Relaxed surfaces of NaBaBe3As3 (P4/nmm)

Miller indices refer to the conventional cell with roughly a = 3.8 Å, c = 19.9 Å. A slab's termination, or an adsorbate's site, needn't be the most stable one. Unless it was free, the lattice is the bulk crystal's, which may come from another functional.

A (001) slab (6 As, 2 Ba, 6 Be and 2 Na atoms), relaxed in r2SCAN+rVV10:
16
Lattice="3.863 0 0 0 3.863 0 0 0 33.738" pbc="T T F"
Na 0.966 0.966 7.926
As 2.897 2.897 8.958
Be 2.897 0.966 10.293
Be 0.966 2.897 10.293
As 0.966 0.966 11.604
Ba 2.897 2.897 13.583
As 0.966 0.966 15.561
Be 2.897 0.966 16.869
Be 0.966 2.897 16.869
As 2.897 2.897 18.177
Ba 0.966 0.966 20.155
As 2.897 2.897 22.134
Be 2.897 0.966 23.445
Be 0.966 2.897 23.445
As 0.966 0.966 24.78
Na 2.897 2.897 25.812

A (103) slab (24 As, 8 Ba, 24 Be and 8 Na atoms), relaxed in r2SCAN+rVV10:
64
Lattice="3.863 0 0 0 23.0821 0 0 0 28.8076" pbc="T T F"
As 2.897 14.658 7.927
Na 0.966 3.416 8.059
Ba 0.966 12.055 8.626
Be 0.966 15.349 8.756
Be 0.966 0.363 8.882
Be 0.966 8.178 8.973
As 2.897 1.483 9.077
As 2.897 9.291 9.104
As 0.966 21.318 9.478
As 0.966 6.043 9.555
Be 2.897 7.158 10.213
Be 2.897 14.842 10.233
Ba 2.897 18.808 10.203
Be 2.897 22.407 10.202
Na 2.897 4.191 10.727
As 0.966 16.045 10.883
As 2.897 12.74 11.281
Na 0.966 1.505 11.456
Be 0.966 21.523 11.835
Be 0.966 6.251 11.916
Ba 0.966 10.045 11.92
Be 0.966 13.885 11.916
As 2.897 22.654 12.534
As 2.897 7.372 12.59
As 0.966 19.403 12.838
As 0.966 4.142 12.957
Ba 2.897 16.723 13.545
Be 2.897 20.541 13.518
Be 2.897 5.29 13.611
Be 2.897 12.89 13.597
Na 2.897 2.248 14.09
As 0.966 14.045 14.218
As 2.897 10.785 14.59
Na 0.966 22.582 14.717
Be 0.966 11.939 15.21
Be 0.966 19.539 15.196
Be 0.966 4.289 15.29
Ba 0.966 8.107 15.263
As 2.897 20.688 15.851
As 2.897 5.426 15.97
As 0.966 17.457 16.217
As 0.966 2.175 16.274
Be 2.897 10.945 16.892
Ba 2.897 14.784 16.888
Be 2.897 18.579 16.891
Be 2.897 3.307 16.973
Na 2.897 0.242 17.351
As 0.966 12.089 17.526
As 2.897 8.784 17.925
Na 0.966 20.639 18.08
Be 0.966 2.422 18.606
Ba 0.966 6.022 18.605
Be 0.966 9.988 18.574
Be 0.966 17.671 18.595
As 2.897 3.512 19.33
As 2.897 18.787 19.253
As 0.966 0.265 19.73
As 0.966 15.539 19.704
Be 2.897 16.652 19.834
Be 2.897 1.384 19.926
Be 2.897 9.481 20.052
Ba 2.897 12.775 20.181
Na 2.897 21.413 20.749
As 0.966 10.171 20.88

A (113) slab (30 As, 10 Ba, 30 Be and 10 Na atoms), relaxed in r2SCAN+rVV10:
80
Lattice="5.4631 0 0 2.7315 21.5785 0 0 0 27.4821" pbc="T T F"
Na 2.732 6.47 7.834
As 5.463 5.664 7.945
As 2.732 12.968 7.939
As 2.732 20.079 7.924
Ba 2.732 0.214 8.377
Ba 5.463 14.676 8.384
Na 5.463 8.545 8.862
Be 1.117 4.139 8.989
Be 4.346 4.139 8.989
Be 1.619 11.46 8.997
Be 3.844 11.46 8.997
Be 3.848 18.587 9.007
Be 7.078 18.587 9.007
As 5.463 2.237 9.378
As 2.732 9.546 9.385
As 2.732 16.687 9.398
As 2.732 4.675 10.454
As 5.463 11.991 10.451
As 5.463 19.116 10.458
Na 5.463 5.823 10.945
Be 1.344 2.926 11.218
Be 4.119 2.926 11.218
Be 1.384 10.253 11.238
Be 4.079 10.253 11.238
Ba 2.732 13.987 11.232
Be 4.076 17.376 11.229
Be 6.85 17.376 11.229
Ba 2.732 21.11 11.219
Na 2.732 7.552 11.503
As 2.732 1.22 11.941
As 5.463 8.56 11.982
As 5.463 15.68 11.96
As 5.463 3.675 12.989
As 2.732 11.003 12.971
As 2.732 18.118 12.968
Na 2.732 4.651 13.355
Be 1.373 1.926 13.73
Be 4.09 1.926 13.73
Ba 5.463 12.841 13.749
Be 4.104 16.392 13.741
Be 6.823 16.392 13.741
Ba 5.463 19.942 13.733
Be 1.359 9.279 13.752
Be 4.104 9.279 13.752
Na 5.463 6.555 14.127
As 5.463 0.202 14.511
As 2.732 7.531 14.493
As 2.732 14.666 14.514
As 2.732 2.645 15.5
As 5.463 9.985 15.541
As 5.463 17.103 15.522
Na 5.463 3.653 15.979
Be 1.347 0.952 16.244
Be 4.116 0.952 16.244
Be 1.387 8.279 16.264
Be 4.076 8.279 16.264
Ba 2.732 11.674 16.263
Be 4.076 15.408 16.253
Be 6.85 15.408 16.253
Ba 2.732 18.796 16.25
Na 2.732 5.382 16.538
As 5.463 6.53 17.028
As 5.463 13.667 17.024
As 5.463 20.793 17.031
As 5.463 1.659 18.097
As 2.732 8.968 18.104
As 2.732 16.097 18.084
Be 1.614 7.067 18.493
Be 3.849 7.067 18.493
Be 3.848 14.197 18.475
Be 7.078 14.197 18.475
Be 3.844 21.324 18.485
Be 7.082 21.324 18.485
Na 2.732 2.66 18.62
Ba 5.463 10.991 19.106
Ba 5.463 18.107 19.098
As 2.732 5.541 19.538
As 2.732 19.815 19.543
Na 5.463 4.736 19.648
As 2.732 12.705 19.558

A (102) slab (18 As, 6 Ba, 18 Be and 6 Na atoms), relaxed in r2SCAN+rVV10:
48
Lattice="3.863 0 0 0 21.4049 0 0 0 28.2088" pbc="T T F"
As 0.966 4.534 7.987
Be 2.897 5.33 8.71
Na 0.966 8.008 9.046
Ba 2.897 2.059 9.089
Be 2.897 19.769 10.034
As 0.966 20.868 10.006
Be 0.966 5.062 10.246
As 0.966 10.902 10.219
As 2.897 6.359 10.692
Be 2.897 11.723 10.903
As 2.897 17.75 10.917
Be 0.966 18.95 11.43
As 0.966 3.152 11.606
Na 2.897 9.116 11.696
Ba 0.966 15.38 11.945
Be 2.897 4.37 12.059
Be 0.966 11.43 12.481
Ba 2.897 0.657 12.718
Na 0.966 6.599 12.873
As 2.897 12.714 12.942
Be 2.897 18.276 13.203
As 0.966 19.503 13.728
Be 0.966 3.666 13.886
As 0.966 9.522 13.908
As 2.897 4.911 14.301
Be 2.897 10.767 14.322
As 2.897 16.336 14.481
Be 0.966 17.563 15.006
As 0.966 1.719 15.267
Na 2.897 7.834 15.335
Ba 0.966 13.776 15.491
Be 2.897 3.004 15.727
Be 0.966 10.064 16.15
Ba 2.897 20.458 16.264
Na 0.966 5.317 16.513
As 2.897 11.281 16.602
Be 2.897 16.888 16.779
Be 0.966 2.71 17.305
As 0.966 18.088 17.292
As 0.966 8.074 17.516
As 2.897 3.532 17.989
Be 2.897 9.371 17.963
As 2.897 14.97 18.203
Be 0.966 16.069 18.175
Ba 0.966 12.375 19.12
Na 2.897 6.425 19.163
Be 0.966 9.103 19.499
As 2.897 9.899 20.222
